Relaxed structures from a DFT study of Ni on Co's site at the basal ⟨a⟩ edge dislocation in Co (P63/mmc)

They can include metastable forms and reference structures, such as a clean host or a free molecule. Learned potentials proposed many of the starting structures, and made any amorphous part.

The defect in the perfect supercell (Co255Ni, net moment 422.4 μB), relaxed in RPBE with the first 22 atoms held:
256
Lattice="20.1267 0 0 10.0633 16.312 0 0 0 8.7151" pbc="T T T"
Co 8.805 6.117 0.726
Co 11.321 6.117 0.726
Co 18.869 10.195 0.726
Co 21.385 10.195 0.726
Co 10.063 0 1.453
Co 10.063 4.078 1.453
Co 20.127 12.234 1.453
Co 10.063 2.039 2.905
Co 10.063 6.117 2.905
Co 20.127 10.195 2.905
Co 20.126 14.273 2.905
Co 8.805 6.117 5.084
Co 11.321 6.117 5.084
Co 18.869 10.195 5.084
Co 21.385 10.195 5.084
Co 10.063 0 5.81
Co 10.063 4.078 5.81
Co 20.127 12.234 5.81
Co 10.063 2.039 7.263
Co 10.063 6.117 7.263
Co 20.127 10.195 7.263
Co 20.126 14.273 7.263
Co 1.259 2.039 0.727
Co 3.775 2.039 0.728
Co 6.291 2.039 0.727
Co 8.806 2.039 0.727
Co 11.321 2.039 0.727
Co 13.837 2.039 0.727
Co 16.353 2.039 0.728
Co 18.869 2.038 0.728
Co 3.774 6.116 0.727
Co 6.289 6.117 0.727
Co 13.837 6.117 0.727
Co 16.353 6.116 0.727
Co 18.869 6.118 0.727
Co 21.385 6.118 0.727
Co 6.29 10.196 0.727
Co 8.805 10.194 0.727
Co 11.322 10.195 0.727
Co 13.837 10.196 0.727
Co 16.353 10.195 0.727
Co 23.901 10.195 0.727
Co 8.805 14.274 0.727
Co 11.322 14.274 0.727
Co 13.839 14.274 0.728
Co 16.354 14.273 0.727
Co 18.87 14.273 0.727
Co 21.385 14.273 0.727
Co 23.901 14.273 0.727
Co 26.416 14.273 0.728
Co 2.515 -0.001 1.448
Co 17.61 -0.001 1.448
Ni -0.002 -0.001 1.453
Co 5.032 0 1.453
Co 7.547 0 1.452
Co 12.577 0 1.452
Co 15.092 0 1.453
Co 2.513 4.073 1.451
Co 5.03 4.077 1.452
Co 7.546 4.078 1.452
Co 12.578 4.078 1.452
Co 15.093 4.078 1.451
Co 17.61 4.073 1.451
Co 20.125 4.088 1.452
Co 5.03 8.156 1.451
Co 7.546 8.155 1.452
Co 10.062 8.157 1.451
Co 12.578 8.156 1.452
Co 15.093 8.156 1.451
Co 17.609 8.156 1.452
Co 20.125 8.155 1.451
Co 22.641 8.156 1.452
Co 10.062 12.222 1.452
Co 12.577 12.238 1.452
Co 15.094 12.234 1.452
Co 17.61 12.234 1.452
Co 22.642 12.234 1.452
Co 25.157 12.234 1.452
Co 27.674 12.237 1.451
Co 2.519 2.041 2.907
Co 5.033 2.039 2.906
Co 7.548 2.039 2.906
Co 12.579 2.039 2.906
Co 15.095 2.039 2.906
Co 17.608 2.041 2.908
Co 20.127 2.038 2.907
Co 5.032 6.117 2.906
Co 7.548 6.117 2.905
Co 12.579 6.117 2.905
Co 15.095 6.117 2.906
Co 17.611 6.117 2.905
Co 20.127 6.118 2.906
Co 22.642 6.117 2.905
Co 7.548 10.195 2.905
Co 10.064 10.194 2.906
Co 12.579 10.195 2.906
Co 15.096 10.195 2.906
Co 17.611 10.195 2.905
Co 22.643 10.195 2.905
Co 25.158 10.194 2.906
Co 10.064 14.274 2.907
Co 12.583 14.272 2.908
Co 15.096 14.273 2.907
Co 17.612 14.273 2.906
Co 22.642 14.273 2.906
Co 25.158 14.273 2.906
Co 27.671 14.271 2.908
Co 1.253 -0.001 3.634
Co 3.772 0 3.63
Co 6.288 0 3.631
Co 8.804 0 3.631
Co 11.32 0 3.631
Co 13.836 0 3.631
Co 16.352 0 3.63
Co 18.871 -0.001 3.634
Co 3.772 4.079 3.631
Co 6.288 4.078 3.631
Co 8.804 4.078 3.631
Co 11.32 4.078 3.631
Co 13.835 4.078 3.63
Co 16.351 4.079 3.631
Co 18.868 4.073 3.63
Co 21.382 4.074 3.63
Co 6.288 8.156 3.63
Co 8.803 8.156 3.63
Co 11.32 8.156 3.63
Co 13.835 8.156 3.63
Co 16.351 8.155 3.63
Co 18.867 8.156 3.63
Co 21.383 8.156 3.63
Co 23.899 8.155 3.63
Co 8.805 12.238 3.63
Co 11.319 12.238 3.63
Co 13.836 12.232 3.631
Co 16.352 12.234 3.631
Co 18.868 12.233 3.631
Co 21.384 12.234 3.631
Co 23.899 12.234 3.63
Co 26.415 12.232 3.631
Co 1.259 2.039 5.085
Co 3.775 2.039 5.085
Co 6.291 2.039 5.085
Co 8.806 2.039 5.085
Co 11.321 2.039 5.084
Co 13.837 2.039 5.085
Co 16.353 2.039 5.085
Co 18.869 2.039 5.085
Co 3.774 6.117 5.085
Co 6.29 6.117 5.084
Co 13.837 6.117 5.084
Co 16.353 6.117 5.085
Co 18.869 6.116 5.084
Co 21.385 6.116 5.084
Co 6.29 10.195 5.085
Co 8.806 10.195 5.084
Co 11.322 10.196 5.084
Co 13.838 10.195 5.085
Co 16.354 10.195 5.085
Co 23.901 10.195 5.084
Co 8.806 14.273 5.085
Co 11.322 14.274 5.085
Co 13.839 14.273 5.085
Co 16.354 14.273 5.085
Co 18.87 14.273 5.085
Co 21.385 14.273 5.084
Co 23.901 14.273 5.085
Co 26.416 14.273 5.085
Co -0.001 0 5.812
Co 2.516 0 5.809
Co 5.03 0 5.809
Co 7.547 0 5.81
Co 12.578 0 5.809
Co 15.094 0 5.809
Co 17.608 0 5.809
Co 2.514 4.077 5.81
Co 5.03 4.078 5.809
Co 7.547 4.078 5.809
Co 12.578 4.078 5.809
Co 15.093 4.078 5.809
Co 17.609 4.077 5.809
Co 20.125 4.079 5.81
Co 5.03 8.156 5.809
Co 7.546 8.156 5.809
Co 10.062 8.156 5.809
Co 12.577 8.156 5.809
Co 15.093 8.156 5.809
Co 17.609 8.155 5.809
Co 20.125 8.155 5.809
Co 22.641 8.155 5.809
Co 7.546 12.235 5.809
Co 10.062 12.233 5.81
Co 12.578 12.235 5.809
Co 15.094 12.234 5.809
Co 17.61 12.234 5.809
Co 22.642 12.234 5.809
Co 25.157 12.234 5.809
Co 2.516 2.039 7.263
Co 5.032 2.039 7.264
Co 7.548 2.039 7.263
Co 12.579 2.039 7.263
Co 15.095 2.039 7.263
Co 17.611 2.039 7.263
Co 20.127 2.041 7.26
Co 5.032 6.117 7.263
Co 7.548 6.117 7.263
Co 12.579 6.117 7.263
Co 15.095 6.117 7.263
Co 17.612 6.116 7.263
Co 20.127 6.117 7.263
Co 22.642 6.116 7.263
Co 7.548 10.196 7.263
Co 10.064 10.195 7.263
Co 12.579 10.196 7.263
Co 15.095 10.195 7.263
Co 17.611 10.195 7.263
Co 22.643 10.195 7.263
Co 25.159 10.195 7.263
Co 10.064 14.271 7.261
Co 12.58 14.274 7.264
Co 15.096 14.273 7.264
Co 17.612 14.273 7.263
Co 22.643 14.273 7.263
Co 25.158 14.273 7.264
Co 27.675 14.273 7.263
Co 1.261 0 7.99
Co 3.774 0 7.988
Co 6.289 0 7.989
Co 8.805 0 7.989
Co 11.319 0 7.988
Co 13.835 0 7.989
Co 16.35 0 7.988
Co 18.863 -0.001 7.991
Co 3.773 4.077 7.988
Co 6.288 4.078 7.988
Co 8.804 4.078 7.989
Co 11.32 4.078 7.988
Co 13.835 4.078 7.988
Co 16.351 4.077 7.987
Co 18.867 4.074 7.989
Co 21.383 4.073 7.99
Co 6.288 8.156 7.988
Co 8.804 8.156 7.988
Co 11.319 8.156 7.987
Co 13.835 8.156 7.988
Co 16.352 8.155 7.988
Co 18.867 8.156 7.987
Co 21.383 8.156 7.988
Co 23.899 8.155 7.988
Co 8.804 12.238 7.99
Co 11.32 12.238 7.99
Co 13.836 12.234 7.988
Co 16.352 12.234 7.988
Co 18.868 12.234 7.989
Co 21.383 12.234 7.988
Co 23.899 12.234 7.988
Co 26.414 12.234 7.988
